Relaxed structures: amorphous Ta55Hf29Zr16 oxide

A learned potential made each cell by melting and quenching, and DFT then relaxed it at 0 K.

A cell of the glass, with its volume free (Hf9O68Ta16Zr5), relaxed in r2SCAN+rVV10:
98
Lattice="10.7256 0 0 0 10.7256 0 0 0 10.7256" pbc="T T T"
O 7.772 10.348 0.013
Zr 4.968 0.48 0.374
O 5.787 7.545 0.445
Ta 6.068 3.574 0.47
O 2.93 6.796 0.527
O 8.427 7.787 0.646
Ta 1.222 0.786 0.793
O 0.238 2.654 0.83
O 7.246 5.231 0.844
O 9.991 0.235 0.858
Ta 9.247 5.902 1.019
O 0.046 6.938 0.995
O 4.04 9.406 1.163
O 7.387 2.628 1.345
O 4.672 2.351 1.392
Zr 10.397 8.865 1.534
O 1.382 9.832 1.676
O 4.949 4.897 1.843
O 6.093 0.019 1.967
Hf 8.117 0.884 2.042
O 1.976 1.695 2.222
Ta 3.187 5.951 2.155
O 10.195 4.824 2.347
Hf 6.307 6.464 2.258
O 2.462 4.162 2.606
Hf 0.538 3.104 2.84
O 8.321 6.52 2.825
O 4.424 7.271 2.787
O 8.855 9.831 2.836
O 9.587 2.019 3.084
Zr 4.786 9.426 3.128
Hf 3.72 2.579 3.178
O 6.627 8.365 3.237
O 1.955 6.725 3.308
O 10.176 7.838 3.481
O 3.809 0.584 3.598
O 7.251 1.43 3.857
Ta 8.393 8.381 3.993
O 6.115 5.831 4.178
Hf 9.856 5.77 4.229
O 8.358 4.337 4.316
O 3.087 8.95 4.49
O 1.981 2.24 4.576
O 4.751 3.492 4.652
O 0.208 4.032 4.716
Ta 8.306 2.592 4.83
O 0.614 10.172 4.806
Hf 2.394 0.159 5.047
O 5.658 10.144 4.956
Ta 2.228 7.302 5.23
O 8.506 6.874 5.379
O 3.72 6.152 5.531
O 0.601 6.416 5.451
O 9.897 1.829 5.629
Ta 5.276 5.052 5.582
O 8.547 9.274 5.743
Ta 0.862 2.991 6.2
Zr 10.048 10.618 6.281
O 7.416 2.925 6.496
O 1.39 1.164 6.746
Ta 5.382 10.031 6.725
O 3.475 10.373 6.827
O 6.71 5.843 6.859
O 1.883 8.096 6.906
O 2.225 4.004 6.957
O 6.235 8.392 6.994
Ta 7.996 7.531 7.185
O 4.739 4.405 7.433
O 6.144 0.729 7.537
O 8.804 0.744 7.729
O 9.816 7.296 7.724
O 10.496 3.329 7.77
O 0.282 9.945 7.902
O 3.478 1.921 8.388
Hf 7.361 2.127 8.354
Zr 2.232 0.238 8.489
Ta 0.763 7.866 8.54
Ta 3.236 3.704 8.618
O 8.204 9.113 8.577
Hf 5.884 5.533 8.719
O 4.488 6.989 8.93
O 1.456 6.341 9.049
O 7.371 6.916 9.011
O 2.514 9.033 9.299
O 6.995 3.962 9.37
O 0.617 1.11 9.546
Hf 9.516 10.626 9.466
O 5.357 9.555 9.642
Ta 10.495 3.204 9.71
O 1.684 3.648 9.652
O 8.939 2.039 9.764
O 5.974 1.844 9.97
O 4.519 4.358 9.961
O 10.617 8.92 10.093
O 9.676 4.808 10.24
Ta 7.156 8.606 10.16
Ta 3.931 8.142 10.288
O 2.887 0.638 10.514

A cell of the glass, with its volume free (Hf8O71Ta18Zr5), relaxed in r2SCAN+rVV10:
102
Lattice="10.9388 0 0 0 10.9388 0 0 0 10.9388" pbc="T T T"
O 6.22 6.813 0.036
O 6.555 10.143 0.016
O 1.586 4.462 0.129
Ta 1.808 9.625 0.529
Ta 4.902 9.819 0.813
Hf 9.417 9.964 0.882
Ta 4.646 6.644 0.988
O 8.446 8.036 0.959
O 0.431 10.661 1.099
O 6.35 2.409 1.385
O 3.503 2.906 1.433
O 1.557 7.967 1.454
O 0.117 3.153 1.711
O 2.842 5.94 1.816
O 3.079 10.098 1.883
O 8.263 5.41 1.959
O 8.033 10.782 2.042
Hf 2.019 3.936 2.066
O 5.393 5.267 2.06
O 0.032 6.217 2.138
O 5.067 8.289 2.214
Ta 9.228 6.955 2.398
O 5.418 10.78 2.54
Zr 6.9 4.134 2.613
O 9.89 8.94 2.664
Ta 6.943 1.089 2.771
O 8.422 2.481 2.889
Ta 10.36 2.398 3.204
Ta 1.682 7.002 3.21
O 10.271 0.493 3.323
O 1.446 2.299 3.728
Ta 4.31 9.544 3.749
O 5.873 2.595 3.827
O 1.878 5.177 3.927
O 3.066 8.113 3.89
O 8.728 6.918 4.202
O 10.182 3.964 4.323
O 0.515 8.003 4.316
Ta 10.615 9.81 4.317
O 3.646 0.244 4.512
O 7.244 0.471 4.561
O 7.102 4.626 4.675
O 1.156 10.753 4.988
O 4.554 5.063 5.148
O 5.384 9.149 5.146
Ta 2.319 1.35 5.266
Ta 5.589 3.47 5.491
O 3.777 2.74 5.6
O 9.382 10.072 5.66
O 9.587 1.854 5.785
Hf 2.727 4.745 5.766
Hf 8.104 5.963 5.85
O 1.296 3.301 6.086
Ta 8.112 0.627 6.187
Ta 10.311 3.617 6.198
O 2.229 6.568 6.344
O 6.651 2.084 6.533
O 6.857 7.244 6.476
O 10.107 5.549 6.574
O 2.326 1.001 7.116
O 8.475 3.986 7.067
Hf 5.628 8.68 7.165
O 7.307 10.123 7.16
O 5.837 4.352 7.32
O 0.77 8.726 7.333
O 3.5 9.309 7.319
Ta 2.407 7.832 7.701
O 3.192 4.58 7.932
O 4.49 7.039 7.924
O 10.772 3.182 8.118
O 8.298 1.193 8.213
O 5.25 10.618 8.329
O 9.433 7.569 8.376
O 10.496 0.057 8.479
Zr 7.132 3.112 8.496
Hf 3.35 0.29 8.663
Hf 9.584 5.153 8.703
Ta 4.736 5.312 8.699
Ta 10.491 9.102 8.748
O 7.616 5.707 8.872
O 0.677 5.367 8.976
O 6.58 8.595 8.954
Ta 7.038 10.685 9.126
Zr 1.666 3.545 9.234
O 3.385 2.289 9.313
Ta 9.999 1.676 9.461
O 1.989 7.449 9.478
O 8.846 3.357 9.646
O 1.997 10.153 9.619
O 6.356 1.504 9.664
O 5.662 3.919 9.809
O 8.714 9.578 9.758
Hf 7.874 7.424 9.958
O 0.773 1.985 10.132
O 3.917 5.694 10.371
O 9.751 6.15 10.535
O 0.008 8.653 10.552
O 4.146 0.369 10.778
Zr 0.795 6.375 10.805
O 9.195 0.882 10.902
Zr 4.785 2.377 10.91
O 3.951 8.442 10.912

A cell of the glass, with its volume free (Hf9O68Ta16Zr5), relaxed in r2SCAN+rVV10:
98
Lattice="10.8428 0 0 0 10.8428 0 0 0 10.8428" pbc="T T T"
O 7.103 2.09 0.2
O 1.39 2.43 0.226
O 5.21 4.406 0.297
Hf 4.778 8.714 0.272
O 9.049 10.072 0.429
O 4.268 1.854 0.499
O 0.836 8.626 0.503
O 6.676 8.041 1.028
Ta 6.486 5.965 1.091
O 2.202 5.374 1.16
O 3.278 7.677 1.194
Zr 8.007 0.671 1.448
Ta 5.673 2.871 1.417
Ta 8.565 8.32 1.549
O 2.16 0.257 1.62
Zr 0.043 3.053 1.625
O 5.113 10.122 1.696
O 9.371 1.79 1.998
O 10.231 4.827 1.996
O 7.06 4.211 2.123
O 5.018 6.135 2.3
O 7.905 6.597 2.371
O 6.326 1.358 2.53
Ta 3.117 6.113 2.569
O 10.053 7.825 2.578
O 4.59 3.463 2.804
O 8.135 9.827 2.797
O 0.769 1.867 3.293
Zr 8.787 4.901 3.278
Ta 1.719 0.136 3.46
Ta 5.195 10.771 3.497
O 1.917 7.219 3.561
O 0.533 9.648 3.728
O 2.606 4.6 3.788
O 3.416 10.272 3.924
O 5.913 9.175 4.063
Ta 0.196 7.658 4.245
O 9.508 3.335 4.253
O 4.464 1.749 4.569
Ta 4.04 3.669 4.628
O 10.207 5.966 4.599
O 4.675 5.653 4.786
Hf 7.715 9.538 4.899
O 6.639 0.517 4.999
Hf 10.598 1.923 5.239
O 1.66 0.887 5.343
O 7.812 5.119 5.29
O 9.34 8.368 5.304
O 9.367 0.24 5.404
O 6.77 7.56 5.761
O 5.652 3.696 5.904
Ta 6.158 5.801 5.899
O 0.567 3.78 5.968
O 0.917 8.067 6.049
O 3.029 3.122 6.308
Hf 9.521 4.538 6.333
Hf 5.773 1.707 6.351
O 9.141 2.551 6.592
O 2.411 6.04 6.703
O 7.355 9.805 6.974
O 4.258 0.774 7.13
Ta 2.366 0.806 7.162
Hf 10.052 8.064 7.193
O 4.574 8.374 7.154
Ta 1.942 4.362 7.252
Zr 8.83 0.588 7.363
O 0.357 1.331 7.451
O 10.281 6.089 7.464
Zr 2.655 7.937 7.498
O 2.147 9.916 7.546
O 5.753 6.123 7.769
Ta 6.409 8.34 7.811
O 7.093 1.595 7.878
O 8.564 4.461 8.187
O 8.183 7.443 8.177
O 9.71 9.772 8.287
O 0.643 3.795 8.545
O 5.952 3.669 8.815
O 3.253 4.44 8.755
O 2.378 1.651 8.946
O 0.62 8.095 8.851
O 9.254 1.437 9.168
Hf 7.843 2.992 9.344
Ta 4.902 5.097 9.293
O 3.107 7.096 9.255
Ta 0.251 2.168 9.409
Hf 9.254 6.006 9.432
O 6.01 9.083 9.425
O 0.672 0.212 10.097
Ta 10.562 9.418 10.098
O 0.166 5.806 10.231
O 3.52 10.085 10.228
O 5.365 6.678 10.408
O 7.716 5.212 10.539
O 9.863 3.197 10.568
Hf 1.692 6.938 10.675
O 9.212 7.76 10.654
Ta 2.784 0.856 10.766

A cell of the glass, with its volume free (Hf9O68Ta16Zr5), relaxed in r2SCAN+rVV10:
98
Lattice="10.8296 0 0 0 10.8296 0 0 0 10.8296" pbc="T T T"
O 8.996 8.346 0.065
O 4.429 2.05 0.278
Zr 5.821 8.226 0.447
Hf 6.07 0.817 0.575
Ta 2.414 7.738 0.735
O 8.085 0.639 0.829
O 1.979 1.144 0.791
O 10.291 10.71 0.815
Hf 8.508 6.591 0.868
O 1.1 3.723 1.025
O 4.181 7.242 0.97
O 9.575 2.907 1.435
Zr 2.899 2.907 1.458
O 10.28 5.575 1.547
O 3.029 9.487 1.602
Ta 1.273 10.514 1.628
O 6.651 2.35 1.808
O 0.671 8.502 1.756
O 5.43 10.079 1.772
O 1.919 6.361 1.988
O 6.972 7.674 2.027
O 7.584 5.121 2.081
Hf 9.269 1.195 2.38
O 4.454 3.933 2.365
Hf 0.094 3.85 2.815
Ta 6.258 3.912 2.756
Ta 0.324 6.979 2.867
O 9.236 7.369 2.929
O 0.355 0.873 2.977
O 3.57 1.075 2.958
Ta 4.193 10.123 3.26
O 1.832 3.04 3.41
O 5.856 5.783 3.74
Ta 7.478 6.846 3.745
O 1.963 10.048 3.694
O 8.207 0.505 3.893
O 9.537 2.898 3.963
O 0.128 5.382 4.142
O 4.026 8.359 4.102
Hf 1.96 1.25 4.441
O 6.887 3.18 4.401
O 5.687 10.719 4.454
O 1.051 7.522 4.568
O 8.435 5.54 4.898
O 6.691 7.816 5.079
O 3.18 5.512 5.418
Hf 2.429 8.71 5.41
Ta 7.225 0.375 5.464
O 3.642 2.171 5.53
Ta 8.442 3.634 5.457
Hf 4.985 6.448 5.465
O 3.282 10.626 5.523
O 9.818 7.939 5.749
O 0.803 1.534 5.989
O 5.423 4.538 5.968
Ta 10.56 6.153 5.996
O 8.57 1.851 6.348
O 8.266 9.912 6.294
Ta 3.703 3.939 6.35
O 10.168 4.225 6.367
O 6.17 1.58 6.696
O 3.961 7.937 6.664
Ta 4.322 0.74 6.878
O 1.362 9.237 7.024
O 5.636 10.1 7.023
O 1.9 3.783 7.105
O 7.728 4.107 7.25
O 1.078 6.311 7.204
O 5.98 6.564 7.389
Ta 9.088 8.571 7.387
Zr 0.26 2.666 7.539
O 9.139 6.54 7.555
Ta 5.461 8.396 7.85
O 4.052 2.369 7.977
O 4.041 4.802 8.168
O 3.239 10.738 8.212
Hf 7.637 2.197 8.276
O 7.43 8.365 8.28
Hf 7.482 5.726 8.584
O 0.712 1.007 8.726
O 10.207 9.349 8.732
Ta 1.411 10.15 8.679
O 8.448 0.396 8.842
Zr 2.18 5.271 8.778
O 9.392 2.841 9.051
O 0.778 3.98 9.228
O 6.43 4.081 9.384
O 6.118 1.601 9.491
Ta 4.736 3.234 9.54
O 4.671 8.48 9.472
O 1.979 6.857 9.964
O 8.961 5.414 10.071
O 6.826 6.707 10.363
O 1.66 9.453 10.429
Ta 8.792 10.155 10.36
O 3.302 4.135 10.451
O 6.806 9.874 10.452
Zr 10.2 3.918 10.619

A cell of the glass, with its volume free (Hf9O71Ta18Zr4), relaxed in r2SCAN+rVV10:
102
Lattice="11.1459 0 0 0 11.1459 0 0 0 11.1459" pbc="T T T"
Ta 3.41 9.663 0.015
O 2.773 7.724 0.104
O 8.489 0.778 0.168
Hf 6.13 4.714 0.164
O 10.842 10.261 0.168
Ta 9.449 5.701 0.322
O 5.173 6.543 0.267
O 8.158 3.79 0.37
O 7.56 6.244 0.428
Hf 2.839 3.29 0.535
O 0.25 5.938 0.627
Ta 6.549 7.987 0.613
O 4.839 3.401 1.024
O 5.082 9.058 0.986
Ta 1.966 6.222 1.147
O 7.906 9.177 1.302
Ta 9.463 10.229 1.35
Ta 8.296 2.214 1.472
O 2.739 10.184 1.759
O 2.387 4.646 2.065
O 3.1 1.954 2.185
O 6.349 4.939 2.212
O 9.438 5.773 2.197
O 6.734 1.986 2.348
O 9.359 0.656 2.443
O 10.362 9.136 2.54
O 9.466 3.135 2.647
O 1.965 7.385 2.676
Hf 4.942 2.546 3.07
Ta 2.676 0.249 3.169
O 0.941 0.929 3.247
O 6.578 7.514 3.416
O 4.569 0.545 3.534
Hf 10.424 1.752 3.921
Ta 6.12 5.688 3.852
Hf 9.601 4.951 3.991
O 4.153 6.511 3.979
Ta 3.012 8.115 4.116
O 4.749 4.218 4.184
O 1.806 9.68 4.181
O 0.034 3.656 4.289
Zr 10.281 8.551 4.431
O 4.569 9.139 4.357
O 7.726 4.933 4.522
O 10.394 6.626 4.697
O 8.568 1.676 4.801
O 10.261 10.789 4.846
O 8.394 9.079 4.909
O 6.565 10.738 5.138
O 5.502 2.056 5.175
Hf 6.394 8.546 5.205
O 2.862 0.435 5.301
O 2.433 3.299 5.357
Zr 3.226 5.171 5.383
Ta 8.41 11.14 5.494
Ta 4.811 0.46 5.656
O 2.445 7.32 5.699
O 0.193 1.618 5.86
O 6.171 6.601 5.881
Zr 0.99 10.84 5.884
Ta 0.741 3.477 6.139
O 0.265 8.839 6.112
O 9.928 4.204 6.355
O 1.292 5.304 6.42
O 5.053 9.685 6.766
O 4.324 4.885 6.941
O 8.514 0.393 7.248
O 7.297 4.159 7.19
Hf 0.808 7.161 7.224
O 7.432 8.623 7.376
O 4.546 1.062 7.503
Ta 5.991 5.5 7.614
O 10.042 6.437 7.719
O 1.012 10.89 7.813
Ta 8.988 4.669 7.93
O 0.876 3.143 8.11
O 5.26 7.207 8.221
Ta 5.848 9.145 8.381
O 2.253 6.926 8.501
O 7.784 6.108 8.611
O 9.053 2.826 8.742
O 11.044 8.497 8.67
Hf 8.944 7.964 8.804
O 6.392 10.896 9.002
Zr 8.215 0.847 9.225
O 9.168 10.011 9.286
Ta 4.874 1.379 9.354
O 5.343 4.968 9.393
Ta 0.109 10.248 9.379
O 10.514 1.011 9.478
Ta 10.968 2.853 9.577
O 4.29 8.864 9.569
O 6.521 2.183 9.739
Hf 3.808 6.705 9.683
O 10.099 4.667 9.809
O 3.555 2.57 9.876
O 7.002 8.397 9.992
O 1.859 10.102 10.163
O 9.536 7.352 10.615
O 4.309 0.151 10.698
O 2.853 5.181 10.79
O 0.86 2.856 11.118

A cell of the glass, with its volume free (Hf9O68Ta16Zr5), relaxed in r2SCAN+rVV10:
98
Lattice="10.7559 0 0 0 10.7559 0 0 0 10.7559" pbc="T T T"
O 6.653 0.996 0.036
Zr 0.94 6.931 0.021
O 10.736 4.098 0.418
Hf 3.8 3.998 0.576
O 5.841 4.224 0.587
O 2.268 5.367 0.609
Hf 6.643 8.539 0.74
O 9.072 1.909 0.851
O 10.057 10.338 1.031
O 2.291 0.044 1.14
Ta 9.067 3.722 1.076
O 5.02 9.79 1.358
Ta 5.806 0.768 1.726
O 4.51 2.101 1.721
O 2.126 2.956 1.72
O 7.729 10.215 1.691
O 0.005 6.198 1.753
O 1.135 8.381 1.827
Hf 3.145 8.922 1.935
Ta 1.055 4.5 2.048
O 4.212 7.244 1.962
O 7.932 4.886 2.293
O 6.867 7.568 2.433
O 7.092 2.153 2.451
O 4.179 4.556 2.551
Hf 6.077 3.928 2.707
Hf 2.158 1.218 2.831
O 10.268 3.735 2.853
Ta 9.639 10.01 2.904
O 9.303 8.048 2.977
O 0.338 0.562 3.173
O 1.865 5.585 3.456
Zr 0.538 7.256 3.538
O 3.293 10.375 3.501
O 5.886 0.271 3.64
Ta 7.88 6.561 3.584
Hf 3.929 6.234 3.674
O 2.646 7.982 3.889
O 6.183 5.534 4.016
O 8.503 10.692 4.199
O 8.734 2.537 4.288
O 9.633 5.806 4.279
Ta 7.203 1.385 4.425
O 2.833 2.166 4.497
O 0.046 9.172 4.453
O 5.958 2.967 4.569
Ta 9.716 3.929 5.027
O 4.834 7.586 4.976
O 0.805 3.65 5.118
Zr 3.727 9.324 5.155
O 3.935 4.779 5.312
O 7.539 7.411 5.272
Ta 2.627 3.467 5.842
O 1.002 7.177 5.84
O 7.9 4.254 6.055
O 5.547 9.66 6.12
O 6.893 1.187 6.308
Hf 5.817 4.083 6.276
Ta 0.398 9.167 6.283
O 2.21 9.673 6.409
Ta 6.089 7.672 6.48
O 9.61 2.557 6.706
O 10.383 0.013 6.844
O 10.06 5.037 6.853
O 4.214 2.828 6.954
O 5.792 5.939 7.137
O 1.726 2.196 7.224
O 1.971 4.853 7.168
Ta 0.732 6.176 7.486
O 10.135 8.049 7.483
O 4.253 7.967 7.556
Ta 6.584 10.619 7.62
O 7.237 8.693 7.755
Ta 0.039 1.575 7.972
Ta 8.702 4.04 7.968
O 6.724 3.672 8.175
O 8.089 5.891 8.292
Zr 3.401 1.538 8.419
O 5.009 0.297 8.467
O 7.923 0.585 8.697
O 1.969 6.938 8.799
O 1.772 0.406 8.927
O 10.129 3.065 8.937
Hf 8.883 7.621 9.097
O 10.432 6.121 9.276
Ta 3.85 7.45 9.28
O 10.214 0.527 9.563
Hf 6.511 5.226 9.669
O 4.456 5.673 9.704
O 3.484 2.74 9.861
O 5.3 8.337 10.002
O 10.601 8.476 10.062
O 8.225 4.156 10.166
O 8.102 9.202 10.19
O 7.413 6.83 10.519
Zr 0.963 10.138 10.53
Ta 8.486 0.332 10.623
O 2.62 8.446 10.586
